Relaxed structures from a DFT study of interstitial H in amorphous Ga-Zn oxide (Ga:Zn = 1:5)

They can include metastable forms and reference structures, such as a clean host or a free molecule. Learned potentials proposed many of the starting structures, and made any amorphous part.

A periodic cell (Ga12HO78Zn60, charge +1), relaxed in r2SCAN:
151
Lattice="12.3414 0 0 0 12.3414 0 0 0 12.3414" pbc="T T T"
Zn 3.479 7.576 -0.001
Zn 6.314 2.602 0.287
Zn 3.133 10.234 0.29
Ga 0.229 11.674 0.288
Zn 2.822 2.796 0.528
O 0.894 3.817 0.483
Zn 6.369 10.96 0.637
O 4.824 3.757 0.698
O 4.472 11.573 0.727
Zn 11.874 8.3 0.811
O 8.064 2.213 0.88
Ga 1.522 5.484 0.998
Zn 8.633 8.216 0.977
O 9.559 12.001 1.08
Zn 9.205 3.804 1.307
O 6.841 9.116 1.346
O 0.16 6.612 1.427
O 0.011 10.179 1.431
O 0.015 0.713 1.465
Ga 6.201 7.364 1.538
O 2.839 8.725 1.464
O 7.819 6.519 1.657
Ga 8.317 0.726 1.978
Zn 0.275 2.735 2.039
O 10.201 8.646 1.956
Zn 10.434 10.586 2.095
Zn 4.482 4.955 2.178
O 2.401 2.332 2.288
O 6.95 11.894 2.254
O 10.956 3.742 2.406
O 2.578 5.284 2.507
Zn 1.494 9.748 2.615
Zn 11.489 5.597 2.715
Zn 4.295 11.721 2.697
Zn 1.595 0.67 2.844
O 4.98 6.887 2.814
Zn 11.083 0.615 3.1
O 8.252 3.95 3.193
Zn 3.848 8.485 3.186
Zn 6.997 10.101 3.181
O 2.351 11.39 3.297
Zn 8.208 5.886 3.417
O 9.168 1.253 3.558
O 5.021 10.032 3.551
O 4.609 0.949 3.729
Zn 3.666 2.599 3.788
O 5.025 4.054 3.804
Ga 9.974 8.195 3.784
O 0.183 1.615 3.85
Zn 9.835 3.086 3.934
O 10.079 6.33 3.909
O 10.428 11.324 3.915
O 8.289 8.876 4.072
Zn 6.796 3.485 4.308
Ga 2.192 5.242 4.335
O 2.217 8.915 4.276
O 0.428 5.834 4.439
Zn 6.111 0.64 4.747
Zn 5.155 5.859 4.652
O 11.406 8.716 4.765
Zn 0.72 7.769 4.876
O 7.015 5.992 4.962
O 2.356 3.53 5.081
O 7.044 11.307 5.127
Zn 8.946 12.216 5.075
Zn 2.298 10.829 5.217
Zn 0.449 2.792 5.273
O 3.422 6.259 5.271
H 5.745 8.205 5.386
Zn 5.131 10.578 5.442
O 10.87 3.368 5.518
Zn 11.016 5.395 5.521
Zn 11.276 10.519 5.465
O 6.478 2.256 5.721
Zn 8.056 9.701 5.802
O 5.243 8.647 6.088
Zn 3.34 7.893 6.344
O 0.628 11.046 6.306
O 3.732 11.35 6.435
Ga 7.693 6.439 6.59
O 9.633 10.596 6.586
O 8.782 0.958 6.734
O 1.437 7.938 6.71
O 9.359 5.76 6.777
Zn 10.281 2.179 6.968
Zn 2.757 3.2 7.022
O 0.944 2.262 7.084
O 7.9 8.241 7.119
Ga 7.168 1.702 7.334
O 11.989 5.311 7.348
Zn 0.555 0.34 7.355
Zn 1.301 6.271 7.618
Zn 0.601 9.494 7.553
O 6.289 5.987 7.744
Zn 9.602 8.951 7.843
Zn 4.276 0.142 7.927
Zn 5.906 8.05 7.964
O 11.095 0.678 8.054
O 2.577 4.862 8.116
O 6.202 0.379 8.171
Zn 0.037 3.526 8.232
Ga 10.326 5.272 8.215
O 3.94 7.593 8.246
Zn 9.445 11.916 8.207
O 3.641 2.029 8.309
Zn 4.322 5.676 8.303
O 11.394 8.626 8.411
O 10.367 3.463 8.514
O 7.564 2.931 8.656
Zn 6.848 4.615 9.072
O 1.507 9.846 9.203
O 1.198 0.432 9.283
O 9.333 10.215 9.344
Zn 2.653 8.319 9.502
Zn 2.068 2.125 9.648
O 1.219 6.868 9.594
Zn 9.183 2.451 9.72
O 6.323 8.647 9.717
Zn 4.762 2.593 9.821
O 4.942 4.545 9.827
O 10.488 6.224 9.77
Ga 11.862 7.506 9.808
O 3.95 11.64 9.823
Zn 11.699 0.906 9.902
Zn 6.891 0.262 10.017
O 8.796 0.544 9.953
O 0.752 3.592 10.027
Ga 2.106 11.335 10.003
Zn 1.923 5.117 10.147
Zn 5.07 10.044 10.321
Zn 10.962 10.033 10.328
Zn 7.936 9.572 10.425
O 7.625 5.474 10.581
Zn 6.68 7.141 10.859
O 5.851 1.559 11.077
O 10.684 2.106 11.066
O 3.583 9.037 11.08
O 6.693 10.939 11.098
O 3.2 2.066 11.2
Ga 9.248 6.064 11.193
O 11.424 11.683 11.176
O 11.597 8.514 11.292
O 8.584 7.85 11.434
Zn 4.234 0.435 11.557
Zn 11.668 3.684 11.591
Zn 4.684 5.068 11.634
Zn 9.721 0.427 11.682
O 1.88 11.491 11.847
O 2.711 5.794 11.892
O 10.083 4.824 12.231
O 5.351 6.838 12.284

A periodic cell (Ga12HO78Zn60, charge +1), relaxed in HSE06:
151
Lattice="12.3414 0 0 0 12.3414 0 0 0 12.3414" pbc="T T T"
Zn 3.486 7.578 0.007
Zn 6.303 2.595 0.288
Zn 3.138 10.232 0.275
Ga 0.23 11.664 0.284
Zn 2.817 2.809 0.522
O 0.891 3.824 0.482
Zn 6.36 10.943 0.637
O 4.816 3.763 0.692
O 4.47 11.569 0.726
Zn 11.869 8.299 0.803
O 8.047 2.227 0.91
Ga 1.518 5.486 0.999
Zn 8.624 8.198 0.992
O 9.584 12.028 1.096
Zn 9.2 3.815 1.312
O 6.835 9.101 1.349
O 0.161 6.612 1.427
O 0.016 10.175 1.428
O 0.021 0.705 1.453
Ga 6.198 7.356 1.542
O 2.841 8.734 1.462
O 7.808 6.512 1.674
Ga 8.319 0.729 1.98
Zn 0.274 2.735 2.031
O 10.2 8.649 1.95
Zn 10.441 10.585 2.098
Zn 4.468 4.95 2.177
O 6.971 11.883 2.235
O 2.404 2.322 2.279
O 10.952 3.75 2.399
O 2.564 5.269 2.508
Zn 1.507 9.759 2.616
Zn 11.491 5.604 2.724
Zn 4.297 11.723 2.703
Zn 1.578 0.671 2.831
O 4.964 6.881 2.796
Zn 11.071 0.624 3.078
O 8.25 3.962 3.226
Zn 3.848 8.491 3.181
Zn 6.997 10.103 3.179
O 2.351 11.402 3.298
Zn 8.203 5.894 3.444
O 5.024 10.032 3.549
O 9.161 1.258 3.559
O 4.627 0.957 3.72
O 0.169 1.628 3.83
Zn 3.662 2.594 3.777
O 5.028 4.054 3.799
Ga 9.985 8.203 3.778
Zn 9.841 3.087 3.928
O 10.081 6.343 3.913
O 10.437 11.338 3.91
O 8.314 8.902 4.064
Zn 6.781 3.448 4.292
Ga 2.189 5.233 4.335
O 2.222 8.921 4.279
O 0.433 5.834 4.443
Zn 5.154 5.857 4.632
Zn 6.087 0.632 4.787
O 11.417 8.723 4.75
Zn 0.729 7.773 4.879
O 6.997 6.099 4.963
O 2.354 3.525 5.077
O 7.04 11.308 5.137
Zn 8.943 12.216 5.075
Zn 2.301 10.841 5.217
Zn 0.445 2.783 5.268
O 3.419 6.245 5.263
H 5.773 8.163 5.422
Zn 5.142 10.537 5.445
O 10.87 3.371 5.518
Zn 11.012 5.394 5.524
Zn 11.278 10.524 5.453
O 6.475 2.254 5.734
Zn 8.065 9.699 5.799
O 5.254 8.624 6.093
Zn 3.345 7.864 6.35
O 0.628 11.048 6.309
O 3.755 11.363 6.413
Ga 7.695 6.455 6.595
O 9.636 10.604 6.579
O 8.78 0.966 6.733
O 1.443 7.932 6.713
O 9.344 5.747 6.782
Zn 10.273 2.188 6.972
Zn 2.747 3.195 7.022
O 0.934 2.263 7.082
O 7.913 8.247 7.125
Ga 7.174 1.706 7.342
Zn 0.546 0.34 7.365
O 11.981 5.319 7.352
Zn 1.296 6.267 7.624
Zn 0.615 9.489 7.553
O 6.295 5.984 7.741
Zn 9.609 8.976 7.844
Zn 4.287 0.141 7.924
Zn 5.906 8.034 7.972
O 11.089 0.684 8.058
O 2.575 4.859 8.115
O 6.21 0.386 8.175
Zn 0.037 3.536 8.231
Ga 10.321 5.27 8.21
Zn 9.441 11.924 8.206
O 3.637 2.024 8.307
Zn 4.323 5.667 8.309
O 3.938 7.58 8.251
O 11.399 8.64 8.421
O 10.37 3.468 8.516
O 7.57 2.936 8.654
Zn 6.848 4.616 9.074
O 1.522 9.848 9.196
O 1.195 0.424 9.287
O 9.334 10.222 9.35
Zn 2.649 8.314 9.504
Zn 2.069 2.113 9.649
O 1.209 6.865 9.595
Zn 9.187 2.449 9.721
O 6.326 8.642 9.716
Zn 4.748 2.59 9.827
O 4.943 4.54 9.83
O 10.48 6.229 9.757
Ga 11.856 7.504 9.802
O 3.947 11.632 9.819
Zn 11.695 0.894 9.903
Zn 6.894 0.265 10.024
O 8.796 0.548 9.963
O 0.757 3.587 10.023
Ga 2.108 11.332 10
Zn 1.913 5.119 10.147
Zn 5.073 10.038 10.32
Zn 10.971 10.027 10.319
Zn 7.933 9.571 10.418
O 7.631 5.481 10.573
Zn 6.691 7.146 10.873
O 5.846 1.557 11.081
O 10.691 2.105 11.066
O 3.589 9.027 11.077
O 6.689 10.934 11.097
O 3.197 2.055 11.202
Ga 9.248 6.067 11.182
O 11.426 11.675 11.178
O 11.595 8.504 11.285
O 8.589 7.846 11.443
Zn 4.235 0.426 11.549
Zn 11.664 3.687 11.586
Zn 4.68 5.076 11.634
Zn 9.739 0.431 11.686
O 1.873 11.478 11.839
O 2.705 5.799 11.897
O 10.075 4.828 12.22
O 5.354 6.836 12.286

A periodic cell (Ga12HO78Zn60, charge +1), relaxed in r2SCAN:
151
Lattice="12.3414 0 0 0 12.3414 0 0 0 12.3414" pbc="T T T"
Zn 3.515 7.576 0.004
Zn 3.155 10.238 0.312
Ga 0.291 11.733 0.272
Zn 6.299 2.56 0.352
O 0.904 3.828 0.396
Zn 2.834 2.784 0.553
Zn 6.4 10.873 0.589
O 4.803 3.729 0.749
Zn 11.951 8.233 0.738
O 4.524 11.547 0.69
O 8.066 2.166 0.943
Ga 1.549 5.468 0.975
Zn 8.66 8.133 0.998
O 9.569 12.006 1.063
Zn 9.231 3.732 1.301
O 0.086 10.162 1.31
O 0.153 6.548 1.399
O 2.83 8.706 1.45
O 6.881 9.055 1.351
O 12.318 0.706 1.531
Ga 6.217 7.32 1.545
O 7.825 6.449 1.687
Zn 10.494 10.488 1.735
Zn 0.231 2.692 1.845
O 10.281 8.56 1.911
Ga 8.294 0.658 2.018
Zn 4.498 4.972 2.223
O 6.944 11.819 2.198
O 2.232 2.359 2.301
O 10.969 3.631 2.44
O 2.571 5.249 2.493
Zn 1.521 9.787 2.573
Zn 11.503 5.542 2.716
Zn 4.423 11.784 2.668
O 4.959 6.886 2.792
Zn 1.561 0.674 2.96
Zn 11.066 0.541 3.172
Zn 3.83 8.476 3.199
Zn 6.949 10.073 3.172
O 2.452 11.413 3.209
O 8.195 3.793 3.282
Zn 8.197 5.743 3.436
O 5.001 10.027 3.501
O 4.691 1.1 3.579
O 9.179 1.052 3.654
Zn 3.611 2.652 3.738
O 10.627 11.012 3.686
Ga 10.033 8.174 3.767
O 4.981 4.108 3.873
O 10.063 6.301 3.864
H 9.709 10.719 3.869
Zn 9.794 2.988 3.975
O 8.511 9.201 4.002
O 0.174 1.112 4.246
O 2.168 8.972 4.241
Zn 6.648 3.282 4.309
Ga 2.177 5.238 4.324
O 0.412 5.844 4.412
Zn 5.176 6.011 4.7
O 7.037 6.06 4.937
Zn 0.742 7.783 4.889
O 11.358 8.634 4.928
O 2.296 3.506 5.05
Zn 2.355 10.907 5.132
Zn 5.397 0.533 5.24
Zn 0.449 2.701 5.218
O 6.891 11.32 5.225
Zn 8.493 0.08 5.28
O 3.382 6.258 5.255
O 10.906 3.347 5.481
Zn 11.011 5.399 5.507
Zn 5.133 10.257 5.462
Zn 11.314 10.498 5.537
O 6.301 2.161 5.827
Zn 7.959 9.736 5.801
O 5.172 8.531 6.167
O 3.946 11.697 6.164
O 0.718 11.024 6.302
Zn 3.388 7.865 6.415
O 9.602 10.762 6.47
Ga 7.676 6.503 6.569
O 9.319 5.723 6.748
O 1.479 7.93 6.714
O 8.733 1.117 6.868
Zn 10.338 2.201 6.974
Zn 2.75 3.198 7.005
O 0.95 2.277 7.088
O 7.996 8.284 7.067
Zn 0.572 0.358 7.3
O 11.97 5.344 7.335
Ga 7.089 1.784 7.44
Zn 1.314 6.268 7.621
Zn 0.671 9.477 7.559
O 6.298 6.024 7.753
Zn 9.651 9.02 7.752
Zn 5.815 8.1 7.925
Zn 4.295 0.164 7.975
O 11.117 0.674 8.029
O 2.566 4.841 8.112
O 6.207 0.389 8.247
Zn 0.055 3.573 8.197
Ga 10.295 5.279 8.188
Zn 9.444 11.963 8.21
O 3.66 2.049 8.317
Zn 4.321 5.655 8.345
O 3.874 7.522 8.386
O 11.412 8.662 8.386
O 10.369 3.476 8.519
O 7.504 2.975 8.771
Zn 6.844 4.698 9.086
O 1.218 0.439 9.259
O 1.472 9.847 9.261
O 9.379 10.246 9.295
Zn 2.085 2.139 9.64
O 1.168 6.847 9.604
Zn 2.6 8.297 9.584
Zn 9.174 2.478 9.726
O 6.355 8.62 9.671
Zn 4.798 2.587 9.845
O 10.448 6.217 9.757
Ga 11.816 7.501 9.777
O 3.957 11.612 9.782
Zn 11.72 0.933 9.871
O 4.939 4.532 9.858
O 8.81 0.567 9.966
O 0.752 3.598 9.996
Ga 2.113 11.35 10.003
Zn 6.915 0.248 10.075
Zn 1.939 5.117 10.142
Zn 5.094 10.01 10.298
Zn 11.041 10.073 10.258
Zn 7.988 9.531 10.352
O 7.605 5.449 10.657
Zn 6.677 7.144 10.85
O 5.857 1.538 11.125
O 10.704 2.119 11.058
O 3.6 9.057 11.099
O 6.735 10.883 11.06
O 3.202 2.059 11.212
Ga 9.239 6.048 11.209
O 11.464 11.712 11.175
O 11.569 8.523 11.255
O 8.592 7.839 11.438
Zn 11.671 3.73 11.506
Zn 4.226 0.421 11.556
Zn 9.746 0.452 11.676
Zn 4.698 5.043 11.668
O 2.732 5.797 11.877
O 1.947 11.567 11.853
O 10.091 4.808 12.249
O 5.367 6.819 12.284

A periodic cell (Ga12HO78Zn60, charge +1), relaxed in HSE06:
151
Lattice="12.3414 0 0 0 12.3414 0 0 0 12.3414" pbc="T T T"
Zn 3.506 7.562 0.028
Ga 0.294 11.671 0.233
Zn 6.282 2.582 0.311
Zn 3.165 10.215 0.302
Zn 2.813 2.809 0.512
O 0.888 3.821 0.464
Zn 6.361 10.844 0.609
O 4.811 3.755 0.741
O 4.502 11.549 0.711
Zn 11.933 8.238 0.759
O 8.044 2.201 0.905
Ga 1.54 5.465 1.003
Zn 8.637 8.125 0.998
O 9.672 12.095 1.139
Zn 9.194 3.789 1.303
O 0.083 10.149 1.338
O 0.052 0.701 1.4
O 0.172 6.57 1.43
O 6.863 9.045 1.367
O 2.844 8.711 1.471
Ga 6.213 7.312 1.557
O 7.817 6.448 1.698
Zn 10.505 10.494 1.824
O 10.249 8.585 1.902
Ga 8.275 0.706 1.964
Zn 0.269 2.739 2.017
Zn 4.489 4.958 2.24
O 6.994 11.811 2.169
O 2.337 2.341 2.262
O 10.925 3.716 2.407
O 2.567 5.242 2.516
Zn 1.533 9.776 2.599
Zn 11.492 5.582 2.733
Zn 4.387 11.778 2.686
Zn 1.558 0.669 2.822
O 4.964 6.876 2.805
Zn 11.027 0.619 2.934
Zn 3.86 8.488 3.208
Zn 6.974 10.091 3.193
O 8.199 3.834 3.258
O 2.401 11.432 3.254
Zn 8.206 5.777 3.459
O 5.011 10.05 3.504
O 4.689 1.084 3.601
O 9.131 1.134 3.589
Zn 3.611 2.648 3.719
O 10.677 11.176 3.724
O 0.1 1.568 3.813
Ga 10.026 8.202 3.76
Zn 9.824 3.037 3.938
O 4.976 4.098 3.899
O 10.065 6.338 3.894
O 8.481 9.143 4.025
H 9.741 11.145 3.955
Zn 6.658 3.32 4.272
Ga 2.183 5.218 4.344
O 2.215 8.968 4.266
O 0.418 5.82 4.434
Zn 5.173 6.021 4.712
O 11.449 8.697 4.763
Zn 0.772 7.76 4.875
O 7.034 5.998 4.965
Zn 8.108 0.486 5.133
O 2.304 3.493 5.064
Zn 0.416 2.743 5.24
Zn 2.373 10.87 5.157
O 6.911 11.304 5.22
Zn 5.284 0.517 5.278
O 3.377 6.231 5.28
O 10.852 3.351 5.515
Zn 10.998 5.396 5.527
Zn 5.198 10.237 5.469
Zn 11.332 10.479 5.526
O 6.558 1.977 5.696
Zn 8.091 9.817 5.813
O 5.142 8.517 6.162
O 3.959 11.667 6.195
O 0.73 11.037 6.302
Zn 3.369 7.851 6.423
Ga 7.677 6.511 6.571
O 9.736 10.579 6.599
O 1.454 7.909 6.715
O 9.329 5.756 6.774
O 8.759 1.014 6.879
Zn 10.315 2.167 6.988
Zn 2.718 3.191 7.011
O 0.915 2.253 7.069
O 7.96 8.286 7.065
Zn 0.572 0.328 7.358
O 11.972 5.315 7.353
Ga 7.144 1.734 7.465
Zn 1.309 6.251 7.633
Zn 0.65 9.457 7.556
O 6.296 5.998 7.741
Zn 9.636 8.952 7.812
Zn 5.828 8.077 7.904
Zn 4.291 0.144 8.006
O 11.12 0.658 8.053
O 2.561 4.821 8.124
Zn 0.044 3.547 8.226
Ga 10.297 5.256 8.193
Zn 9.477 11.889 8.178
O 6.198 0.397 8.254
O 3.652 2.032 8.299
Zn 4.32 5.64 8.338
O 3.874 7.498 8.38
O 11.419 8.643 8.438
O 10.365 3.458 8.523
O 7.532 2.976 8.729
Zn 6.838 4.683 9.082
O 1.524 9.832 9.21
O 1.227 0.416 9.278
O 9.347 10.212 9.337
Zn 2.085 2.116 9.647
O 1.172 6.822 9.617
Zn 2.605 8.271 9.579
Zn 9.188 2.448 9.736
O 10.439 6.209 9.747
O 6.334 8.599 9.668
Zn 4.776 2.578 9.841
Ga 11.825 7.465 9.8
O 3.961 11.592 9.789
Zn 11.717 0.896 9.889
O 4.936 4.518 9.858
O 8.813 0.548 9.985
O 0.76 3.566 10.018
Ga 2.125 11.317 9.992
Zn 6.924 0.228 10.089
Zn 1.928 5.096 10.153
Zn 5.083 9.979 10.296
Zn 11.011 10.013 10.263
Zn 7.948 9.515 10.368
O 7.597 5.443 10.644
Zn 6.67 7.133 10.857
O 5.849 1.529 11.108
O 10.717 2.098 11.062
O 3.595 9.023 11.104
O 6.701 10.87 11.077
O 3.211 2.041 11.201
Ga 9.229 6.041 11.188
O 11.453 11.658 11.159
O 11.581 8.486 11.27
O 8.579 7.82 11.442
Zn 4.234 0.404 11.553
Zn 11.671 3.689 11.572
Zn 9.778 0.437 11.683
Zn 4.692 5.056 11.663
O 1.943 11.499 11.826
O 2.718 5.784 11.901
O 10.074 4.808 12.221
O 5.363 6.819 12.299

A periodic cell (Ga12HO78Zn60, charge +1), relaxed in r2SCAN:
151
Lattice="12.3414 0 0 0 12.3414 0 0 0 12.3414" pbc="T T T"
Zn 3.477 7.563 0.027
Zn 6.287 2.585 0.314
Zn 3.16 10.223 0.319
Ga 0.242 11.643 0.262
Zn 2.789 2.783 0.507
O 0.879 3.801 0.464
Zn 6.399 10.867 0.582
O 4.804 3.743 0.729
O 4.522 11.539 0.701
O 8.054 2.175 0.848
Zn 11.887 8.266 0.765
Ga 1.513 5.458 0.999
Zn 8.651 8.168 0.961
O 9.574 11.963 1.04
Zn 9.19 3.757 1.286
O 0.149 6.586 1.413
O 6.867 9.054 1.359
O 0.059 10.129 1.39
O 12.328 0.653 1.467
Ga 6.215 7.312 1.536
O 2.869 8.712 1.486
O 7.836 6.475 1.674
Ga 8.298 0.666 1.91
O 10.212 8.594 1.945
Zn 0.229 2.67 2
Zn 10.478 10.537 1.994
Zn 4.481 4.96 2.21
O 6.977 11.796 2.178
O 2.31 2.318 2.255
O 10.95 3.73 2.387
O 2.565 5.262 2.503
Zn 1.536 9.759 2.616
Zn 11.498 5.587 2.729
Zn 4.455 11.767 2.683
Zn 1.57 0.622 2.822
O 4.986 6.879 2.815
Zn 11.032 0.531 3.187
O 8.213 3.866 3.199
Zn 3.901 8.509 3.218
Zn 6.987 10.032 3.169
O 2.458 11.403 3.242
Zn 8.222 5.802 3.418
O 9.143 1.242 3.497
O 4.691 1.088 3.586
O 5.055 10.05 3.555
Zn 3.604 2.637 3.695
Ga 10.022 8.187 3.787
O 10.461 11.164 3.841
O 0.152 1.519 3.868
Zn 9.844 3.099 3.91
O 4.932 4.105 3.877
O 10.067 6.317 3.929
O 8.382 8.975 4.192
Zn 6.68 3.515 4.323
Ga 2.188 5.217 4.335
O 2.259 8.951 4.284
O 0.419 5.815 4.427
Zn 5.134 6.022 4.696
O 11.48 8.699 4.738
Zn 0.789 7.746 4.858
Zn 8.054 0.815 5.026
O 6.999 5.761 4.957
O 2.319 3.493 5.06
Zn 8.834 10.684 5.069
O 7.024 11.468 5.119
Zn 0.445 2.747 5.245
Zn 2.528 10.861 5.156
Zn 5.315 0.572 5.264
O 3.362 6.245 5.298
Zn 11.54 10.551 5.369
O 10.88 3.336 5.496
Zn 11.019 5.371 5.53
Zn 5.466 10.256 5.513
O 6.552 2.098 5.714
H 8.034 8.479 5.865
O 5.163 8.52 6.146
O 4.091 11.645 6.194
O 0.858 11.048 6.285
Zn 3.348 7.921 6.364
Ga 7.645 6.279 6.574
O 9.966 10.629 6.591
O 1.443 7.924 6.708
O 8.77 1.045 6.838
O 9.293 5.565 6.774
O 8.082 8.125 6.792
Zn 10.356 2.164 6.982
Zn 2.746 3.183 6.996
O 0.947 2.248 7.071
Zn 0.604 0.32 7.343
O 11.966 5.321 7.351
Ga 7.167 1.761 7.481
Zn 0.625 9.478 7.543
Zn 1.306 6.269 7.625
Zn 9.658 9.009 7.635
O 6.277 5.989 7.783
Zn 5.732 8.045 7.898
Zn 4.302 0.137 8.003
O 11.153 0.665 8.044
O 2.518 4.805 8.124
Zn 9.503 11.905 8.143
Zn 0.085 3.545 8.22
Ga 10.301 5.21 8.215
O 6.206 0.426 8.257
O 3.662 2.031 8.293
Zn 4.266 5.62 8.348
O 3.825 7.484 8.352
O 11.399 8.629 8.399
O 10.416 3.416 8.548
O 7.579 2.996 8.754
Zn 6.813 4.658 9.143
O 1.494 9.832 9.216
O 9.318 10.179 9.228
O 1.24 0.419 9.275
Zn 2.086 2.124 9.637
O 1.147 6.824 9.617
Zn 2.579 8.272 9.579
O 6.339 8.591 9.605
O 10.395 6.213 9.739
Zn 9.215 2.435 9.758
Zn 4.778 2.557 9.841
Ga 11.79 7.471 9.789
O 3.958 11.591 9.791
O 8.828 0.519 9.93
Zn 11.738 0.897 9.89
O 4.908 4.507 9.853
O 0.753 3.56 10.033
Ga 2.111 11.312 10.014
Zn 6.937 0.221 10.082
Zn 1.898 5.101 10.171
Zn 10.971 10.012 10.208
Zn 7.963 9.51 10.33
Zn 5.077 9.974 10.283
O 7.55 5.442 10.698
Zn 6.64 7.148 10.84
O 6.709 10.848 11.046
O 5.86 1.52 11.101
O 10.715 2.062 11.083
O 3.588 9.025 11.095
O 11.46 11.631 11.127
O 3.212 2.034 11.195
Ga 9.204 6.037 11.201
O 11.521 8.493 11.265
O 8.548 7.832 11.418
Zn 4.24 0.403 11.562
Zn 9.762 0.37 11.647
Zn 11.662 3.669 11.578
Zn 4.675 5.051 11.66
O 2.705 5.784 11.897
O 1.915 11.491 11.855
O 10.064 4.785 12.206
O 5.342 6.826 12.287

A periodic cell (Ga12HO78Zn60, charge +1), relaxed in HSE06:
151
Lattice="12.3414 0 0 0 12.3414 0 0 0 12.3414" pbc="T T T"
Zn 3.484 7.567 0.035
Zn 6.282 2.578 0.314
Zn 3.16 10.221 0.301
Ga 0.24 11.633 0.259
Zn 2.788 2.799 0.502
O 0.88 3.81 0.461
Zn 6.389 10.863 0.587
O 4.803 3.75 0.722
O 4.516 11.536 0.702
Zn 11.877 8.264 0.761
O 8.048 2.182 0.863
Ga 1.511 5.461 1
Zn 8.639 8.158 0.974
O 9.593 11.981 1.054
Zn 9.19 3.764 1.285
O 0.154 6.588 1.415
O 6.86 9.051 1.367
O 0.058 10.125 1.387
O 12.333 0.646 1.456
Ga 6.211 7.316 1.544
O 2.874 8.722 1.486
O 7.823 6.478 1.691
Ga 8.307 0.672 1.912
O 10.206 8.595 1.944
Zn 0.234 2.669 1.994
Zn 10.482 10.534 2
O 2.314 2.314 2.245
Zn 4.472 4.959 2.21
O 6.997 11.798 2.166
O 10.956 3.739 2.378
O 2.556 5.254 2.504
Zn 1.541 9.761 2.615
Zn 11.505 5.594 2.738
Zn 4.434 11.763 2.685
Zn 1.56 0.626 2.81
O 4.979 6.882 2.811
Zn 11.027 0.534 3.166
O 8.219 3.872 3.208
Zn 3.898 8.521 3.219
Zn 6.983 10.046 3.17
O 2.441 11.408 3.245
Zn 8.23 5.801 3.429
O 9.143 1.248 3.498
O 4.677 1.079 3.59
O 5.055 10.056 3.564
Zn 3.605 2.637 3.687
O 0.141 1.531 3.849
Ga 10.028 8.191 3.785
O 10.462 11.172 3.84
Zn 9.858 3.099 3.897
O 4.936 4.104 3.867
O 10.072 6.327 3.933
O 8.39 8.972 4.189
Zn 6.684 3.533 4.338
Ga 2.189 5.212 4.335
O 2.259 8.955 4.287
O 0.426 5.815 4.432
Zn 5.133 6.017 4.678
O 11.486 8.705 4.726
Zn 0.793 7.75 4.868
Zn 8.052 0.822 5.025
O 6.997 5.751 4.966
O 2.319 3.492 5.057
Zn 8.837 10.672 5.069
O 7.032 11.47 5.109
Zn 0.445 2.74 5.24
Zn 2.519 10.869 5.157
Zn 5.327 0.567 5.253
O 3.363 6.236 5.293
Zn 11.533 10.553 5.366
O 10.881 3.337 5.494
Zn 11.02 5.367 5.536
Zn 5.46 10.26 5.521
O 6.556 2.1 5.715
H 8.051 8.464 5.856
O 5.164 8.53 6.164
O 4.094 11.65 6.192
O 0.85 11.051 6.288
Zn 3.358 7.901 6.37
Ga 7.649 6.274 6.574
O 9.964 10.63 6.591
O 1.45 7.92 6.714
O 8.767 1.05 6.835
O 9.29 5.558 6.783
O 8.099 8.112 6.778
Zn 10.346 2.171 6.984
Zn 2.735 3.179 6.998
O 0.939 2.249 7.069
Zn 0.594 0.323 7.353
O 11.964 5.325 7.357
Ga 7.168 1.76 7.478
Zn 0.636 9.473 7.545
Zn 1.306 6.267 7.633
Zn 9.659 9.018 7.639
O 6.284 5.982 7.779
Zn 5.73 8.022 7.906
Zn 4.308 0.139 8.004
O 11.145 0.669 8.046
O 2.518 4.8 8.125
Zn 9.5 11.908 8.14
Zn 0.085 3.551 8.221
Ga 10.303 5.209 8.214
O 6.211 0.428 8.252
O 3.659 2.028 8.294
Zn 4.268 5.608 8.352
O 3.825 7.468 8.358
O 11.402 8.636 8.407
O 10.418 3.421 8.549
O 7.579 2.995 8.743
Zn 6.814 4.654 9.146
O 1.511 9.833 9.208
O 9.314 10.178 9.232
O 1.236 0.412 9.279
Zn 2.087 2.112 9.642
O 1.141 6.824 9.62
Zn 2.579 8.269 9.577
O 6.338 8.589 9.608
O 10.396 6.217 9.731
Zn 9.217 2.429 9.751
Ga 11.789 7.471 9.784
O 3.953 11.586 9.79
O 8.827 0.521 9.94
Zn 11.73 0.884 9.89
Zn 4.764 2.557 9.85
O 4.912 4.503 9.858
O 0.759 3.555 10.03
Ga 2.11 11.31 10.012
Zn 6.936 0.224 10.082
Zn 1.888 5.103 10.173
Zn 10.968 10.004 10.209
Zn 7.954 9.514 10.326
Zn 5.079 9.971 10.282
O 7.559 5.454 10.683
Zn 6.651 7.156 10.854
O 6.703 10.85 11.05
O 5.855 1.518 11.104
O 10.72 2.063 11.08
O 3.593 9.015 11.093
O 11.457 11.624 11.13
O 3.21 2.024 11.199
Ga 9.207 6.043 11.19
O 11.521 8.484 11.259
O 8.555 7.831 11.426
Zn 4.242 0.395 11.554
Zn 11.659 3.671 11.574
Zn 9.775 0.379 11.654
Zn 4.674 5.062 11.661
O 1.904 11.477 11.846
O 2.702 5.79 11.903
O 10.058 4.793 12.196
O 5.348 6.829 12.295
